Relaxed structures from a DFT study of cyclo[CH(SiH3)CHCHCHCH] adsorbed on Si-terminated tetragonal MoSi2(112)

They can include metastable forms and reference structures, such as a clean host or a free molecule. Learned potentials proposed many of the starting structures, and made any amorphous part.

A slab (C5H8Mo24Si61), relaxed in rev-vdW-DF2 with the first 48 atoms held:
98
Lattice="12.8556 0 0 -3.222 9.6417 0 0 0 27.5" pbc="T T F"
Si 3.178 3.18 6
Si 9.606 3.18 6
Si -0.039 6.394 6
Si 6.389 6.394 6
Si 3.172 9.608 6
Si 9.6 9.608 6
Si 5.609 2.397 6.673
Si 12.036 2.397 6.673
Si 2.392 5.611 6.673
Si 8.82 5.611 6.673
Si -0.825 8.825 6.673
Si 5.603 8.825 6.673
Mo 1.581 1.583 7.321
Mo 8.009 1.583 7.321
Mo 4.793 4.797 7.321
Mo 11.22 4.797 7.321
Mo 1.576 8.011 7.321
Mo 8.004 8.011 7.321
Si 3.982 0.769 7.968
Si 10.41 0.769 7.968
Si 0.765 3.983 7.968
Si 7.193 3.983 7.968
Si 3.977 7.197 7.968
Si 10.404 7.197 7.968
Si 3.196 3.199 8.641
Si 9.624 3.199 8.641
Si -0.02 6.413 8.641
Si 6.407 6.413 8.641
Si 3.191 9.627 8.641
Si 9.619 9.627 8.641
Mo 5.597 2.385 9.289
Mo 12.024 2.385 9.289
Mo 2.38 5.599 9.289
Mo 8.808 5.599 9.289
Mo -0.836 8.813 9.289
Mo 5.591 8.813 9.289
Si 1.57 1.571 9.937
Si 7.997 1.571 9.937
Si 4.781 4.785 9.937
Si 11.209 4.785 9.937
Si 1.564 7.999 9.937
Si 7.992 7.999 9.937
Si 4 0.787 10.609
Si 10.428 0.787 10.609
Si 0.784 4.001 10.609
Si 7.212 4.001 10.609
Si 3.995 7.215 10.609
Si 10.423 7.215 10.609
Mo -0.03 6.404 11.232
Mo 3.188 9.623 11.244
Mo 3.184 3.196 11.267
Mo 9.62 3.191 11.26
Mo 6.403 6.402 11.256
Mo 9.616 9.618 11.27
Si 5.619 2.4 11.841
Si 12.041 2.401 11.844
Si 8.809 5.631 11.847
Si 5.609 8.831 11.844
Si 2.406 5.603 11.864
Si -0.827 8.832 11.867
Si 8.009 1.585 12.744
Si 11.209 4.762 12.688
Si 1.572 8.002 12.716
Si 1.613 1.562 12.756
Si 4.774 4.808 12.781
Si 8.001 8.004 12.757
Mo 3.998 7.238 13.15
Mo 4.027 0.79 13.158
Mo 10.453 0.806 13.17
Mo 0.802 4.029 13.174
Mo 7.232 4.024 13.17
Mo -2.402 7.231 13.172
Si -0.1 6.321 13.781
Si 3.192 9.632 13.834
Si 9.636 3.136 13.868
Si 3.156 3.221 13.881
Si 6.402 6.389 13.855
Si -3.188 9.559 13.876
Si -0.576 2.281 14.3
Si 5.58 2.491 14.296
Si 9.051 5.505 14.307
Si 5.654 8.838 14.307
Si 2.25 5.934 14.503
Si -0.442 8.643 14.514
H 2.117 8.496 15.762
C 1.759 6.388 16.383
C 0.01 8.152 16.394
C 1.55 7.928 16.526
C 0.408 5.841 16.686
C -0.546 6.804 16.695
H 0.214 4.775 16.813
H -1.613 6.619 16.831
H 2.564 5.983 17.022
H -0.383 8.958 17.037
Si 2.199 8.559 18.186
H 5.166 0.387 18.292
H 3.669 8.303 18.273
H 1.509 7.857 19.309

A slab (C5H8Mo24Si61), relaxed in rev-vdW-DF2 with the first 48 atoms held:
98
Lattice="12.8556 0 0 -3.222 9.6417 0 0 0 27.5" pbc="T T F"
Si 3.178 3.18 6
Si 9.606 3.18 6
Si -0.039 6.394 6
Si 6.389 6.394 6
Si 3.172 9.608 6
Si 9.6 9.608 6
Si 5.609 2.397 6.673
Si 12.036 2.397 6.673
Si 2.392 5.611 6.673
Si 8.82 5.611 6.673
Si -0.825 8.825 6.673
Si 5.603 8.825 6.673
Mo 1.581 1.583 7.321
Mo 8.009 1.583 7.321
Mo 4.793 4.797 7.321
Mo 11.22 4.797 7.321
Mo 1.576 8.011 7.321
Mo 8.004 8.011 7.321
Si 3.982 0.769 7.968
Si 10.41 0.769 7.968
Si 0.765 3.983 7.968
Si 7.193 3.983 7.968
Si 3.977 7.197 7.968
Si 10.404 7.197 7.968
Si 3.196 3.199 8.641
Si 9.624 3.199 8.641
Si -0.02 6.413 8.641
Si 6.407 6.413 8.641
Si 3.191 9.627 8.641
Si 9.619 9.627 8.641
Mo 5.597 2.385 9.289
Mo 12.024 2.385 9.289
Mo 2.38 5.599 9.289
Mo 8.808 5.599 9.289
Mo -0.836 8.813 9.289
Mo 5.591 8.813 9.289
Si 1.57 1.571 9.937
Si 7.997 1.571 9.937
Si 4.781 4.785 9.937
Si 11.209 4.785 9.937
Si 1.564 7.999 9.937
Si 7.992 7.999 9.937
Si 4 0.787 10.609
Si 10.428 0.787 10.609
Si 0.784 4.001 10.609
Si 7.212 4.001 10.609
Si 3.995 7.215 10.609
Si 10.423 7.215 10.609
Mo 3.184 9.614 11.242
Mo 3.189 3.189 11.273
Mo 9.629 3.187 11.264
Mo -0.027 6.404 11.251
Mo 6.398 6.416 11.259
Mo 9.605 9.615 11.265
Si 12.052 2.353 11.847
Si 2.391 5.625 11.845
Si 8.782 5.629 11.83
Si -0.808 8.825 11.849
Si 5.586 8.846 11.846
Si 5.611 2.396 11.866
Si -1.58 4.848 12.577
Si 8.021 1.59 12.678
Si 4.809 4.773 12.736
Si 8.029 7.992 12.729
Si 1.56 1.59 12.789
Si 1.566 7.998 12.789
Mo 7.235 3.998 13.12
Mo 4.021 0.8 13.162
Mo 10.43 0.817 13.195
Mo 0.791 4.029 13.174
Mo -2.406 7.223 13.165
Mo 4.023 7.232 13.17
Si 3.19 9.58 13.797
Si 3.236 3.135 13.878
Si 6.451 6.275 13.879
Si -0.015 6.425 13.859
Si 9.557 9.638 13.887
Si 11.708 2.812 14.213
Si 9.202 5.286 14.181
Si 2.566 5.538 14.305
Si 5.94 8.597 14.286
Si -0.888 8.992 14.311
Si 5.885 2.274 14.475
Si 9.223 2.84 14.525
H 7.779 0.683 15.885
C 6.306 2.276 16.413
C 8.729 2.608 16.43
C 7.648 1.51 16.608
H 5.443 1.831 16.936
C 6.665 3.656 16.856
C 8.002 3.837 16.882
H 9.67 2.404 16.97
H 5.921 4.429 17.059
H 8.504 4.773 17.136
Si 7.739 0.681 18.311
H 3.415 9.319 18.421
H 5.833 9.623 18.435
H 7.606 1.681 19.41

A slab (C5H8Mo24Si61), relaxed in rev-vdW-DF2 with the first 48 atoms held:
98
Lattice="12.8556 0 0 -3.222 9.6417 0 0 0 27.5" pbc="T T F"
Si 3.178 3.18 6
Si 9.606 3.18 6
Si -0.039 6.394 6
Si 6.389 6.394 6
Si 3.172 9.608 6
Si 9.6 9.608 6
Si 5.609 2.397 6.673
Si 12.036 2.397 6.673
Si 2.392 5.611 6.673
Si 8.82 5.611 6.673
Si -0.825 8.825 6.673
Si 5.603 8.825 6.673
Mo 1.581 1.583 7.321
Mo 8.009 1.583 7.321
Mo 4.793 4.797 7.321
Mo 11.22 4.797 7.321
Mo 1.576 8.011 7.321
Mo 8.004 8.011 7.321
Si 3.982 0.769 7.968
Si 10.41 0.769 7.968
Si 0.765 3.983 7.968
Si 7.193 3.983 7.968
Si 3.977 7.197 7.968
Si 10.404 7.197 7.968
Si 3.196 3.199 8.641
Si 9.624 3.199 8.641
Si -0.02 6.413 8.641
Si 6.407 6.413 8.641
Si 3.191 9.627 8.641
Si 9.619 9.627 8.641
Mo 5.597 2.385 9.289
Mo 12.024 2.385 9.289
Mo 2.38 5.599 9.289
Mo 8.808 5.599 9.289
Mo -0.836 8.813 9.289
Mo 5.591 8.813 9.289
Si 1.57 1.571 9.937
Si 7.997 1.571 9.937
Si 4.781 4.785 9.937
Si 11.209 4.785 9.937
Si 1.564 7.999 9.937
Si 7.992 7.999 9.937
Si 4 0.787 10.609
Si 10.428 0.787 10.609
Si 0.784 4.001 10.609
Si 7.212 4.001 10.609
Si 3.995 7.215 10.609
Si 10.423 7.215 10.609
Mo 9.622 3.197 11.249
Mo 3.181 9.619 11.222
Mo 3.193 3.191 11.271
Mo -0.025 6.406 11.26
Mo 6.394 6.411 11.267
Mo 9.615 9.616 11.256
Si 12.043 2.401 11.845
Si 2.397 5.615 11.845
Si 8.829 5.615 11.841
Si -0.836 8.846 11.848
Si 5.605 2.408 11.867
Si 5.621 8.815 11.866
Si 8.011 1.581 12.72
Si 11.214 4.795 12.741
Si 1.56 7.971 12.693
Si 1.578 1.577 12.761
Si 4.822 4.778 12.756
Si 7.985 8.021 12.785
Mo 10.431 0.808 13.149
Mo 4.033 0.803 13.175
Mo 0.807 4.021 13.17
Mo 7.234 4.004 13.156
Mo -2.412 7.237 13.171
Mo 4.011 7.247 13.178
Si 3.125 9.554 13.725
Si 3.244 3.132 13.878
Si 9.607 3.192 13.861
Si -0.013 6.346 13.868
Si 6.366 6.434 13.882
Si 9.612 9.606 13.855
Si -0.791 2.432 14.304
Si 2.634 5.499 14.303
Si 8.794 5.701 14.293
Si -0.586 8.715 14.311
Si 5.997 2.207 14.523
Si 5.439 9.178 14.517
H 2.821 9.228 15.986
C 8.203 0.002 16.406
C 6.453 1.747 16.412
C 6.68 0.224 16.639
C 8.765 1.36 16.69
C 7.81 2.312 16.695
H 9.831 1.542 16.829
H 7.989 3.378 16.837
H 5.651 2.175 17.039
H 5.415 8.842 17.031
Si 2.959 9.356 18.396
H 3.232 7.899 18.58
H 1.501 9.616 18.589
H 6.962 0.496 19.399

A slab (C5H8Mo24Si61), relaxed in rev-vdW-DF2 with the first 48 atoms held:
98
Lattice="12.8556 0 0 -3.222 9.6417 0 0 0 27.5" pbc="T T F"
Si 3.178 3.18 6
Si 9.606 3.18 6
Si -0.039 6.394 6
Si 6.389 6.394 6
Si 3.172 9.608 6
Si 9.6 9.608 6
Si 5.609 2.397 6.673
Si 12.036 2.397 6.673
Si 2.392 5.611 6.673
Si 8.82 5.611 6.673
Si -0.825 8.825 6.673
Si 5.603 8.825 6.673
Mo 1.581 1.583 7.321
Mo 8.009 1.583 7.321
Mo 4.793 4.797 7.321
Mo 11.22 4.797 7.321
Mo 1.576 8.011 7.321
Mo 8.004 8.011 7.321
Si 3.982 0.769 7.968
Si 10.41 0.769 7.968
Si 0.765 3.983 7.968
Si 7.193 3.983 7.968
Si 3.977 7.197 7.968
Si 10.404 7.197 7.968
Si 3.196 3.199 8.641
Si 9.624 3.199 8.641
Si -0.02 6.413 8.641
Si 6.407 6.413 8.641
Si 3.191 9.627 8.641
Si 9.619 9.627 8.641
Mo 5.597 2.385 9.289
Mo 12.024 2.385 9.289
Mo 2.38 5.599 9.289
Mo 8.808 5.599 9.289
Mo -0.836 8.813 9.289
Mo 5.591 8.813 9.289
Si 1.57 1.571 9.937
Si 7.997 1.571 9.937
Si 4.781 4.785 9.937
Si 11.209 4.785 9.937
Si 1.564 7.999 9.937
Si 7.992 7.999 9.937
Si 4 0.787 10.609
Si 10.428 0.787 10.609
Si 0.784 4.001 10.609
Si 7.212 4.001 10.609
Si 3.995 7.215 10.609
Si 10.423 7.215 10.609
Mo 9.618 3.188 11.246
Mo 3.186 9.618 11.249
Mo 3.182 3.186 11.266
Mo -0.015 6.403 11.27
Mo 6.4 6.403 11.272
Mo 9.608 9.628 11.26
Si 5.624 2.396 11.85
Si 12.025 2.412 11.843
Si 2.409 5.566 11.847
Si 5.603 8.837 11.846
Si -0.872 8.855 11.828
Si 8.822 5.611 11.864
Si 1.646 8.057 12.566
Si 11.226 4.802 12.668
Si 8.016 7.991 12.741
Si 1.604 1.562 12.752
Si 8.004 1.576 12.788
Si 4.772 4.801 12.785
Mo 10.438 7.211 13.125
Mo 4.033 0.791 13.164
Mo 10.455 0.807 13.169
Mo 0.784 4.028 13.19
Mo 7.232 4.014 13.164
Mo 4.003 7.241 13.177
Si 9.634 3.163 13.808
Si 6.425 0.001 13.857
Si 3.136 3.209 13.886
Si 6.44 6.354 13.874
Si 9.659 9.508 13.879
Si -0.37 8.428 14.146
Si 2.058 6.018 14.216
Si -0.533 2.208 14.294
Si 5.546 2.558 14.314
Si 5.763 8.768 14.309
Si 9.033 5.508 14.473
Si -0.441 5.996 14.523
H -2.397 7.46 16.043
C 9.44 5.53 16.409
C -0.987 5.78 16.417
C 10.119 4.239 16.745
C 10.556 6.571 16.694
C -1.392 4.377 16.751
H 9.579 3.307 16.921
H 8.495 5.708 16.948
H -0.677 3.579 16.951
H -0.117 6.135 16.999
Si -2.368 7.22 18.473
H 9.183 7.917 18.688
H -1.252 8.194 18.675
H 10.621 6.111 19.463
